Relaxed surfaces of GaTaTiO6 (P-421m)

Miller indices refer to the conventional cell with roughly a = 4.6 Å, c = 9.0 Å. A slab's termination, or an adsorbate's site, needn't be the most stable one. Unless it was free, the lattice is the bulk crystal's, which may come from another functional.

A (110) slab (8 Ga, 48 O, 8 Ta and 8 Ti atoms), relaxed in r2SCAN:
72
Lattice="6.5512 0 0 0 9.042 0 0 0 27.3385" pbc="T T F"
O 1.638 0.734 7.365
O 1.638 3.729 7.383
O 1.638 6.82 7.39
Ti 1.638 2.074 8.42
Ta 1.638 5.295 8.381
O 3.684 5.244 8.538
O 6.142 5.244 8.538
O 3.678 2.266 8.581
O 6.148 2.266 8.581
Ga 1.638 8.32 8.623
O 3.677 8.265 8.667
O 6.149 8.265 8.667
Ta 4.913 3.725 8.929
Ti 4.913 6.914 8.938
Ga 4.913 0.72 8.974
O 1.638 0.792 9.933
O 1.638 3.853 9.973
O 1.638 6.706 9.976
O 4.913 6.727 10.741
O 4.913 0.81 10.84
O 4.913 3.793 10.754
Ga 1.638 0.719 11.836
Ta 1.638 3.723 11.822
Ti 1.638 6.96 11.799
O 0.323 2.311 12.018
O 2.953 2.311 12.018
O 0.338 5.264 12.044
O 2.937 5.264 12.044
O 0.326 8.255 11.96
O 2.95 8.255 11.96
Ga 4.913 8.34 12.112
Ti 4.913 2.078 12.216
Ta 4.913 5.34 12.245
O 4.913 3.773 13.34
O 4.913 0.77 13.439
O 4.913 6.811 13.376
O 1.638 0.77 13.9
O 1.638 3.773 13.999
O 1.638 6.811 13.962
Ti 1.638 2.078 15.123
Ta 1.638 5.34 15.093
Ga 1.638 8.34 15.226
O 3.598 2.311 15.321
O 6.229 2.311 15.321
O 3.614 5.264 15.295
O 6.213 5.264 15.295
O 3.602 8.255 15.379
O 6.225 8.255 15.379
Ga 4.913 0.719 15.502
Ta 4.913 3.723 15.516
Ti 4.913 6.96 15.54
O 1.638 0.81 16.499
O 1.638 3.793 16.584
O 1.638 6.727 16.597
O 4.913 0.792 17.405
O 4.913 3.853 17.365
O 4.913 6.706 17.363
Ga 1.638 0.72 18.365
Ta 1.638 3.725 18.409
Ti 1.638 6.914 18.4
O 0.402 8.265 18.671
O 2.874 8.265 18.671
Ga 4.913 8.32 18.715
O 0.403 2.266 18.757
O 2.873 2.266 18.757
O 0.409 5.244 18.8
O 2.867 5.244 18.8
Ti 4.913 2.074 18.918
Ta 4.913 5.295 18.957
O 4.913 6.82 19.948
O 4.913 0.734 19.974
O 4.913 3.729 19.955

A (100) slab (6 Ga, 36 O, 6 Ta and 6 Ti atoms), relaxed in r2SCAN:
54
Lattice="4.6324 0 0 0 9.042 0 0 0 28.3277" pbc="T T F"
O 3.887 0.802 7.441
O 4.043 3.776 7.379
O 4.062 6.856 7.411
Ti 4.466 2.156 8.34
Ta 4.477 5.324 8.371
Ga 4.549 8.361 8.486
O 1.014 0.772 9.174
O 1.087 3.877 9.175
O 1.062 6.717 9.243
O 3.258 2.296 9.771
O 3.268 5.287 9.785
O 3.248 8.263 9.849
Ga 2.251 0.718 10.637
Ta 2.223 3.711 10.703
Ti 2.22 6.972 10.685
O 1.327 2.288 11.567
O 1.386 5.257 11.591
O 1.313 8.275 11.593
O 3.633 0.8 12.094
O 3.699 3.788 12.084
O 3.664 6.755 12.104
Ti 4.553 2.07 13.016
Ta 4.553 5.327 13.005
Ga 4.573 8.321 12.999
O 0.88 0.785 13.91
O 0.893 3.783 13.902
O 0.898 6.75 13.919
O 3.214 2.292 14.409
O 3.209 5.259 14.426
O 3.196 8.257 14.418
Ga 2.257 0.721 15.328
Ta 2.237 3.715 15.323
Ti 2.236 6.972 15.312
O 1.348 2.287 16.224
O 1.383 5.254 16.243
O 1.317 8.242 16.234
O 3.629 0.767 16.735
O 3.702 3.785 16.736
O 3.643 6.754 16.761
Ti 4.536 2.07 17.642
Ta 4.54 5.331 17.625
Ga 4.567 8.324 17.691
O 0.932 0.779 18.479
O 0.952 3.755 18.543
O 0.942 6.746 18.557
O 3.378 2.325 19.085
O 3.403 5.165 19.153
O 3.331 8.27 19.154
Ga 2.233 0.681 19.842
Ta 2.161 3.718 19.956
Ti 2.15 6.886 19.987
O 1.746 2.186 20.916
O 1.726 5.266 20.949
O 1.571 8.24 20.886
